Relaxed structures from a DFT study of the Σ11 (332)[1-10] symmetric tilt grain boundary in CsCl-type RhAl

They can include metastable forms and reference structures, such as a clean host or a free molecule. Learned potentials proposed many of the starting structures, and made any amorphous part.

One form of the boundary (40 Al and 40 Rh atoms), relaxed in r2SCAN:
80
Lattice="4.2123 0 0 0 9.8787 0 0 0 26.2468" pbc="T T T"
Rh 3.159 6.841 0.011
Rh 1.053 0.55 0.649
Al 1.053 5.498 0.666
Rh 3.159 4.135 1.251
Al 3.159 9.08 1.28
Al 1.053 2.805 1.945
Rh 1.053 7.767 1.933
Rh 3.159 1.44 2.497
Al 3.159 6.393 2.527
Rh 1.053 5.058 3.132
Al 1.053 0.123 3.278
Al 3.159 3.7 3.785
Rh 3.159 8.642 3.842
Rh 1.053 2.4 4.42
Al 1.053 7.27 4.553
Al 3.159 1.049 4.946
Rh 3.159 5.902 4.941
Rh 1.053 9.65 5.877
Rh 3.159 3.212 6.249
Al 1.053 4.633 6.245
Al 3.159 8.074 6.302
Al 3.159 0.831 7.478
Rh 3.159 5.794 7.6
Rh 1.053 2.187 8.016
Al 1.053 7.111 8.038
Al 3.159 3.52 8.707
Rh 3.159 8.462 8.756
Al 1.053 9.807 9.197
Rh 1.053 4.851 9.377
Rh 3.159 1.248 9.968
Al 3.159 6.199 10.015
Al 1.053 2.594 10.534
Rh 1.053 7.559 10.622
Rh 3.159 3.922 11.259
Al 3.159 8.892 11.25
Al 1.053 5.289 11.846
Rh 1.053 0.364 11.859
Al 3.159 1.692 12.51
Rh 3.159 6.631 12.518
Rh 1.053 3.038 13.134
Al 1.053 7.987 13.114
Al 3.159 4.381 13.79
Rh 3.159 9.328 13.772
Al 1.053 0.798 14.403
Rh 1.053 5.744 14.374
Rh 3.159 2.112 15.056
Al 3.159 7.074 15.069
Rh 1.053 8.439 15.621
Al 1.053 3.485 15.65
Rh 3.159 4.821 16.256
Al 3.159 9.756 16.402
Al 1.053 6.179 16.908
Rh 1.053 1.236 16.966
Rh 3.159 7.479 17.543
Al 3.159 2.608 17.677
Rh 1.053 3.977 18.065
Al 1.053 8.83 18.069
Rh 3.159 0.229 19
Al 1.053 1.804 19.426
Al 3.159 5.246 19.368
Rh 1.053 6.667 19.372
Al 1.053 9.048 20.602
Rh 1.053 4.085 20.723
Rh 3.159 7.692 21.139
Al 3.159 2.768 21.162
Al 1.053 6.359 21.831
Rh 1.053 1.417 21.879
Al 3.159 0.071 22.32
Rh 3.159 5.028 22.5
Al 1.053 3.68 23.139
Rh 1.053 8.631 23.091
Rh 3.159 2.319 23.746
Al 3.159 7.284 23.658
Al 1.053 0.986 24.373
Rh 1.053 5.957 24.382
Al 3.159 4.59 24.97
Rh 3.159 9.514 24.982
Rh 1.053 3.248 25.642
Al 1.053 8.186 25.633
Al 3.159 1.892 26.237

One form of the boundary (38 Al and 38 Rh atoms), relaxed in r2SCAN:
76
Lattice="4.2123 0 0 0 9.8787 0 0 0 24.9924" pbc="T T T"
Rh 2.106 6.18 0.011
Rh 0 9.767 0.616
Al 0 4.839 0.668
Rh 2.106 3.504 1.295
Al 2.106 8.426 1.276
Al 0 2.154 1.905
Rh 0 7.07 1.89
Rh 2.106 0.818 2.507
Al 2.106 5.738 2.605
Al 0 9.34 3.128
Rh 0 4.391 3.19
Rh 2.106 7.995 3.76
Al 2.106 3.07 3.945
Rh 0 1.721 4.389
Al 0 6.663 4.44
Al 2.106 0.37 5.095
Rh 2.106 5.331 5.132
Rh 0 8.936 5.545
Al 0 3.971 5.674
Al 0 1.339 6.843
Rh 0 6.356 6.9
Al 2.106 7.775 6.895
Rh 2.106 2.917 7.28
Al 0 4.195 8.206
Rh 0 9.044 8.203
Al 2.106 0.535 8.598
Rh 2.106 5.547 8.735
Rh 0 1.909 9.302
Al 0 6.844 9.365
Al 2.106 3.271 9.881
Rh 2.106 8.199 10.023
Al 0 9.537 10.612
Rh 0 4.589 10.652
Rh 2.106 1.033 11.21
Al 2.106 5.945 11.224
Al 0 2.354 11.857
Rh 0 7.274 11.903
Rh 2.106 3.699 12.508
Al 2.106 8.634 12.489
Rh 0 0.112 13.112
Al 0 5.04 13.165
Al 2.106 1.453 13.772
Rh 2.106 6.375 13.791
Rh 0 2.809 14.386
Al 0 7.724 14.402
Rh 2.106 9.061 15.003
Al 2.106 4.141 15.101
Al 0 0.539 15.624
Rh 0 5.488 15.686
Rh 2.106 1.883 16.257
Al 2.106 6.809 16.442
Al 0 3.215 16.936
Rh 0 8.158 16.885
Rh 2.106 4.548 17.628
Al 2.106 9.509 17.591
Rh 0 0.943 18.041
Al 0 5.908 18.17
Al 0 8.54 19.339
Al 2.106 2.104 19.391
Rh 0 3.523 19.396
Rh 2.106 6.962 19.776
Rh 0 0.835 20.7
Al 0 5.684 20.702
Al 2.106 9.343 21.094
Rh 2.106 4.332 21.231
Rh 0 7.97 21.798
Al 0 3.035 21.861
Al 2.106 6.608 22.377
Rh 2.106 1.679 22.519
Al 0 0.341 23.108
Rh 0 5.289 23.149
Al 2.106 3.933 23.72
Rh 2.106 8.845 23.707
Rh 0 2.604 24.399
Al 0 7.525 24.353
Al 2.106 1.245 24.986

One form of the boundary (38 Al and 38 Rh atoms), relaxed in r2SCAN:
76
Lattice="4.2123 0 0 0 9.8787 0 0 0 25.2316" pbc="T T T"
Rh 0 2.47 0.339
Al 0 7.409 0.339
Al 2.106 1.125 0.946
Rh 2.106 6.08 0.985
Al 0 4.728 1.617
Rh 0 9.646 1.576
Rh 2.106 3.38 2.211
Al 2.106 8.316 2.282
Al 0 2.043 2.833
Rh 0 6.96 2.898
Rh 2.106 0.711 3.439
Al 2.106 5.598 3.598
Rh 0 4.252 4.051
Al 0 9.241 4.104
Rh 2.106 7.857 4.763
Al 2.106 3.162 5.246
Rh 0 1.671 5.273
Al 0 6.443 5.504
Al 2.106 0.337 5.985
Rh 0 8.922 6.525
Rh 0 3.982 6.769
Al 2.106 5.276 7.309
Al 0 1.504 7.79
Rh 0 6.611 8.021
Al 2.106 8.101 8.048
Rh 2.106 2.917 8.53
Al 0 4.302 9.19
Rh 0 9.191 9.242
Al 2.106 0.658 9.696
Rh 2.106 5.65 9.854
Rh 0 2.02 10.396
Al 0 6.982 10.46
Al 2.106 3.376 11.011
Rh 2.106 8.319 11.082
Rh 0 4.707 11.717
Al 0 9.667 11.676
Rh 2.106 1.141 12.308
Al 2.106 6.064 12.347
Al 0 2.47 12.955
Rh 0 7.409 12.955
Rh 2.106 3.799 13.601
Al 2.106 8.754 13.562
Rh 0 0.232 14.192
Al 0 5.151 14.233
Rh 2.106 6.499 14.827
Al 2.106 1.563 14.898
Al 0 7.836 15.449
Rh 0 2.919 15.513
Rh 2.106 9.168 16.055
Al 2.106 4.281 16.213
Al 0 0.637 16.719
Rh 0 5.627 16.667
Rh 2.106 2.022 17.379
Al 2.106 6.717 17.861
Rh 0 8.207 17.888
Al 0 3.436 18.119
Al 2.106 9.542 18.601
Rh 0 0.957 19.14
Rh 0 5.896 19.385
Al 2.106 4.602 19.924
Al 0 8.375 20.406
Rh 0 3.268 20.637
Al 2.106 1.777 20.663
Rh 2.106 6.961 21.146
Al 0 5.577 21.806
Rh 0 0.688 21.858
Al 2.106 9.22 22.312
Rh 2.106 4.228 22.47
Rh 0 7.858 23.012
Al 0 2.896 23.076
Al 2.106 6.503 23.627
Rh 2.106 1.56 23.698
Al 0 0.212 24.292
Rh 0 5.172 24.333
Rh 2.106 8.738 24.924
Al 2.106 3.815 24.963

One form of the boundary (76 Al and 76 Rh atoms), relaxed in r2SCAN:
152
Lattice="8.4246 0 0 4.2123 9.8787 0 0 0 25.0996" pbc="T T T"
Rh 2.092 4.619 0
Rh 6.314 4.609 0.04
Al 6.313 9.563 0.046
Al 10.522 9.563 0.055
Rh 4.201 8.221 0.642
Rh 8.418 8.219 0.641
Al 8.417 3.28 0.733
Al 4.209 3.29 0.777
Rh 2.112 1.919 1.329
Al 6.298 6.868 1.283
Al 10.528 6.885 1.3
Rh 6.312 1.93 1.362
Rh 4.196 5.563 1.935
Rh 8.411 5.565 1.881
Al 8.417 0.542 2.041
Al 4.212 0.579 2.064
Al 2.111 4.214 2.449
Rh 6.305 9.066 2.459
Rh 10.525 9.085 2.478
Al 6.277 4.206 2.566
Rh 8.522 2.842 3.222
Rh 4.126 2.879 3.355
Rh 6.285 6.503 3.749
Al 8.42 7.988 3.672
Al 2.088 1.309 3.834
Rh 10.491 6.376 3.784
Al 4.174 7.893 3.773
Al 6.35 1.47 3.91
Al 8.357 5.239 4.369
Rh 6.477 3.881 4.93
Al 2.266 3.925 5.008
Rh 6.337 8.933 5.163
Rh 10.515 8.925 5.157
Al 4.218 0.374 5.637
Al 8.423 0.36 5.641
Rh 4.208 5.386 5.552
Al 6.378 6.557 6.23
Rh 2.11 1.739 6.303
Al 10.508 6.633 6.254
Rh 6.314 1.646 6.427
Al 8.368 3.128 6.622
Al 4.291 3.088 6.696
Rh 4.227 7.98 6.936
Rh 8.423 7.966 6.968
Rh 2.11 4.363 7.502
Rh 6.307 4.373 7.605
Al 6.323 9.33 7.58
Al 10.543 9.294 7.59
Al 4.216 5.717 8.095
Al 8.43 5.705 8.097
Rh 4.206 0.809 8.219
Rh 8.447 0.8 8.213
Al 2.115 2.14 8.797
Al 6.327 2.133 8.838
Rh 10.533 7.039 8.81
Rh 6.328 7.053 8.812
Rh 4.211 3.479 9.441
Rh 8.438 3.485 9.408
Al 4.224 8.408 9.417
Al 8.426 8.409 9.433
Al 2.113 4.81 10.032
Al 6.326 4.825 10.064
Rh 6.327 9.746 10.1
Rh 10.537 9.743 10.093
Al 4.215 1.221 10.72
Al 8.438 1.225 10.716
Rh 4.219 6.167 10.693
Rh 8.432 6.158 10.71
Rh 2.105 2.577 11.312
Rh 6.335 2.577 11.317
Al 6.328 7.503 11.35
Al 10.534 7.504 11.344
Al 4.221 3.903 11.941
Al 8.434 3.916 11.982
Rh 4.218 8.831 11.983
Rh 8.43 8.828 11.994
Al 2.114 0.316 12.605
Al 6.324 0.316 12.596
Rh 6.322 5.27 12.59
Rh 10.545 5.26 12.55
Rh 4.219 1.66 13.19
Rh 8.436 1.658 13.192
Al 4.22 6.599 13.283
Al 8.428 6.589 13.327
Al 2.109 2.994 13.85
Al 6.339 3.011 13.833
Rh 6.324 7.948 13.912
Rh 10.525 7.96 13.879
Rh 4.226 4.313 14.431
Rh 8.441 4.315 14.485
Al 4.22 9.336 14.591
Al 8.425 9.299 14.614
Rh 2.112 0.793 15.028
Rh 6.332 0.813 15.009
Al 10.525 5.664 14.998
Al 6.36 5.672 15.116
Rh 4.115 7.036 15.772
Rh 8.511 7 15.905
Al 4.217 1.89 16.222
Al 8.463 1.985 16.323
Rh 6.351 3.375 16.299
Rh 2.146 3.503 16.334
Al 10.549 8.569 16.383
Al 6.287 8.409 16.46
Al 4.28 4.639 16.919
Rh 6.16 5.998 17.48
Al 10.37 5.954 17.558
Rh 6.299 0.946 17.712
Rh 2.122 0.953 17.707
Rh 8.429 4.493 18.102
Al 4.214 9.518 18.191
Al 8.419 9.504 18.187
Al 2.129 3.246 18.804
Al 6.259 3.321 18.78
Rh 10.526 8.14 18.853
Rh 6.323 8.233 18.977
Al 4.269 6.751 19.172
Al 8.346 6.791 19.245
Rh 4.214 1.912 19.518
Rh 8.41 1.899 19.486
Al 6.314 0.549 20.13
Al 2.094 0.585 20.14
Rh 10.527 5.516 20.052
Rh 6.33 5.506 20.155
Al 4.207 4.174 20.647
Al 8.421 4.162 20.645
Rh 4.19 9.079 20.763
Rh 8.431 9.07 20.769
Al 10.522 7.739 21.347
Rh 2.104 2.839 21.36
Rh 6.308 2.825 21.361
Al 6.31 7.745 21.388
Al 4.211 1.47 21.982
Al 8.412 1.471 21.967
Rh 4.199 6.394 21.957
Rh 8.426 6.4 21.991
Rh 2.1 0.135 22.643
Rh 6.31 0.133 22.65
Al 6.311 5.053 22.614
Al 10.524 5.069 22.582
Rh 8.418 3.712 23.242
Rh 4.205 3.72 23.26
Al 4.199 8.654 23.266
Al 8.422 8.658 23.27
Al 2.103 2.375 23.894
Al 6.309 2.375 23.899
Rh 6.301 7.301 23.867
Rh 10.531 7.302 23.862
Rh 8.418 1.047 24.533
Rh 4.207 1.05 24.544
Al 4.203 5.963 24.532
Al 8.416 5.976 24.491

One form of the boundary (40 Al and 40 Rh atoms), relaxed in r2SCAN:
80
Lattice="4.2123 0 0 0 9.8787 0 0 0 26.0912" pbc="T T T"
Al 3.159 0.677 0.116
Rh 3.159 5.611 0.067
Al 1.053 4.262 0.665
Rh 1.053 9.207 0.714
Rh 3.159 2.929 1.349
Al 3.159 7.867 1.385
Rh 1.053 6.505 1.912
Al 1.053 1.566 1.975
Rh 3.159 0.247 2.636
Al 3.159 5.174 2.648
Rh 1.053 3.814 3.209
Al 1.053 8.761 3.246
Rh 3.159 7.437 3.845
Al 3.159 2.49 3.958
Al 1.053 6.088 4.352
Rh 1.053 1.097 4.497
Rh 3.159 4.834 5.211
Al 3.159 9.556 5.422
Al 1.053 3.336 5.665
Rh 1.053 8.198 5.712
Rh 3.159 2.093 6.439
Al 1.053 0.784 6.949
Al 1.053 5.723 6.878
Rh 3.159 7.033 7.388
Rh 1.053 3.258 8.115
Al 1.053 8.276 8.162
Al 3.159 4.617 8.405
Rh 3.159 9.773 8.616
Rh 1.053 6.037 9.33
Al 1.053 1.149 9.475
Al 3.159 7.429 9.869
Rh 3.159 2.497 9.982
Al 1.053 3.821 10.581
Rh 1.053 8.753 10.618
Al 3.159 0.235 11.179
Rh 3.159 5.186 11.191
Rh 1.053 1.565 11.915
Al 1.053 6.505 11.852
Al 3.159 2.927 12.442
Rh 3.159 7.869 12.478
Rh 1.053 4.268 13.113
Al 1.053 9.202 13.162
Al 3.159 5.616 13.711
Rh 3.159 0.671 13.76
Al 1.053 2.012 14.43
Rh 1.053 6.949 14.394
Rh 3.159 3.374 14.958
Al 3.159 8.313 15.021
Al 1.053 4.704 15.693
Rh 1.053 9.632 15.681
Al 3.159 1.118 16.291
Rh 3.159 6.065 16.254
Rh 1.053 2.442 16.89
Al 1.053 7.389 17.004
Al 3.159 3.791 17.397
Rh 3.159 8.781 17.542
Rh 1.053 5.045 18.256
Al 1.053 0.323 18.468
Al 3.159 6.542 18.711
Rh 3.159 1.681 18.757
Rh 1.053 7.786 19.485
Al 3.159 4.155 19.924
Al 3.159 9.095 19.994
Rh 1.053 2.846 20.433
Al 3.159 1.603 21.208
Rh 3.159 6.621 21.161
Al 1.053 5.262 21.45
Rh 1.053 0.105 21.662
Rh 3.159 3.842 22.376
Al 3.159 8.73 22.521
Al 1.053 2.45 22.914
Rh 1.053 7.381 23.028
Al 3.159 6.057 23.627
Rh 3.159 1.125 23.664
Rh 1.053 4.693 24.237
Al 1.053 9.644 24.225
Al 3.159 3.374 24.898
Rh 3.159 8.313 24.96
Rh 1.053 2.01 25.524
Al 1.053 6.951 25.488

The cleaved cell (40 Al and 40 Rh atoms), relaxed in r2SCAN:
80
Lattice="4.2123 0 0 0 9.8787 0 0 0 39.0912" pbc="T T F"
Al 1.056 5.742 6.563
Rh 3.162 6.952 7.147
Al 1.056 8.394 7.596
Rh 1.056 3.518 7.726
Al 3.162 4.677 8.23
Rh 3.162 9.623 8.355
Al 1.056 1.145 8.737
Rh 1.056 6.104 9.01
Rh 3.162 2.438 9.517
Al 3.162 7.441 9.563
Al 1.056 3.798 10.144
Rh 1.056 8.759 10.23
Al 3.162 0.232 10.77
Rh 3.162 5.179 10.817
Rh 1.056 1.557 11.447
Al 1.056 6.522 11.479
Al 3.162 2.905 11.991
Rh 3.162 7.863 12.114
Rh 1.056 4.257 12.699
Al 1.056 9.207 12.734
Rh 3.162 0.67 13.34
Al 3.162 5.606 13.32
Al 1.056 2.004 13.977
Rh 1.056 6.944 14.008
Rh 3.162 3.361 14.534
Al 3.162 8.312 14.621
Al 1.056 4.691 15.274
Rh 1.056 9.631 15.265
Al 3.162 1.114 15.871
Rh 3.162 6.055 15.852
Rh 1.056 2.434 16.46
Al 1.056 7.382 16.597
Al 3.162 3.78 16.975
Rh 3.162 8.778 17.133
Rh 1.056 5.033 17.843
Al 1.056 0.321 18.06
Rh 3.162 1.679 18.339
Al 3.162 6.534 18.302
Rh 1.056 7.777 19.072
Al 3.162 4.147 19.505
Al 3.162 9.086 19.586
Rh 1.056 2.837 20.019
Al 3.162 1.595 20.79
Rh 3.162 6.618 20.752
Al 1.056 5.261 21.032
Rh 1.056 0.094 21.248
Rh 3.162 3.838 21.958
Al 3.162 8.719 22.117
Al 1.056 2.443 22.494
Rh 1.056 7.373 22.631
Rh 3.162 1.115 23.24
Al 3.162 6.053 23.22
Rh 1.056 4.692 23.826
Al 1.056 9.631 23.817
Al 3.162 3.373 24.471
Rh 3.162 8.3 24.557
Rh 1.056 2.004 25.083
Al 1.056 6.943 25.114
Al 3.162 0.667 25.772
Rh 3.162 5.609 25.752
Al 1.056 4.268 26.357
Rh 1.056 9.196 26.392
Rh 3.162 2.924 26.977
Al 3.162 7.845 27.1
Al 1.056 1.583 27.612
Rh 1.056 6.496 27.644
Rh 3.162 0.24 28.274
Al 3.162 5.171 28.321
Rh 1.056 3.82 28.861
Al 1.056 8.737 28.947
Al 3.162 2.502 29.528
Rh 3.162 7.378 29.574
Rh 1.056 1.165 30.081
Al 1.056 6.084 30.354
Rh 3.162 4.684 30.736
Al 3.162 9.617 30.861
Rh 1.056 8.457 31.365
Al 1.056 3.455 31.495
Rh 3.162 2.012 31.945
Al 1.056 0.803 32.528

The cleaved cell (40 Al and 40 Rh atoms), relaxed in r2SCAN:
80
Lattice="4.2123 0 0 0 9.8787 0 0 0 39.0912" pbc="T T F"
Al 3.162 1.964 7.146
Rh 3.162 7.045 7.163
Al 1.056 8.292 7.595
Rh 1.056 3.318 7.729
Al 3.162 4.761 8.147
Rh 3.162 9.66 8.331
Al 1.056 1.067 8.796
Rh 1.056 6.023 8.927
Al 3.162 7.369 9.529
Rh 3.162 2.448 9.59
Al 1.056 3.804 10.146
Rh 1.056 8.74 10.223
Al 3.162 0.193 10.788
Rh 3.162 5.12 10.819
Rh 1.056 1.548 11.447
Al 1.056 6.477 11.4
Al 3.162 2.888 12.063
Rh 3.162 7.823 12.092
Rh 1.056 4.233 12.71
Al 1.056 9.17 12.723
Rh 3.162 0.635 13.337
Al 3.162 5.582 13.313
Al 1.056 1.976 13.988
Rh 1.056 6.914 13.986
Rh 3.162 3.334 14.555
Al 3.162 8.276 14.61
Al 1.056 4.668 15.277
Rh 1.056 9.601 15.258
Rh 3.162 6.028 15.849
Al 3.162 1.083 15.873
Rh 1.056 2.406 16.471
Al 1.056 7.355 16.585
Al 3.162 3.754 16.988
Rh 3.162 8.747 17.127
Rh 1.056 5.009 17.843
Al 1.056 0.287 18.046
Rh 3.162 1.645 18.342
Al 3.162 6.51 18.3
Rh 1.056 7.751 19.071
Al 3.162 4.123 19.513
Al 3.162 9.062 19.579
Rh 1.056 2.812 20.021
Rh 3.162 6.585 20.749
Al 3.162 1.57 20.791
Al 1.056 5.227 21.045
Rh 1.056 0.07 21.248
Rh 3.162 3.808 21.964
Al 3.162 8.694 22.103
Al 1.056 2.416 22.506
Rh 1.056 7.345 22.62
Rh 3.162 1.089 23.242
Al 3.162 6.022 23.218
Rh 1.056 4.662 23.834
Al 1.056 9.608 23.815
Al 3.162 3.336 24.481
Rh 3.162 8.273 24.536
Rh 1.056 1.975 25.106
Al 1.056 6.915 25.104
Al 3.162 0.642 25.778
Rh 3.162 5.574 25.754
Al 1.056 4.231 26.368
Rh 1.056 9.173 26.381
Rh 3.162 2.884 26.999
Al 3.162 7.827 27.028
Rh 1.056 6.487 27.644
Al 1.056 1.537 27.691
Rh 3.162 0.181 28.272
Al 3.162 5.132 28.304
Rh 1.056 3.8 28.868
Al 1.056 8.743 28.945
Rh 3.162 7.388 29.501
Al 3.162 2.43 29.562
Rh 1.056 1.083 30.164
Al 1.056 6.006 30.295
Rh 3.162 4.721 30.76
Al 3.162 9.701 30.944
Rh 1.056 8.257 31.362
Al 1.056 3.353 31.496
Rh 3.162 2.106 31.928
Al 3.162 6.903 31.945
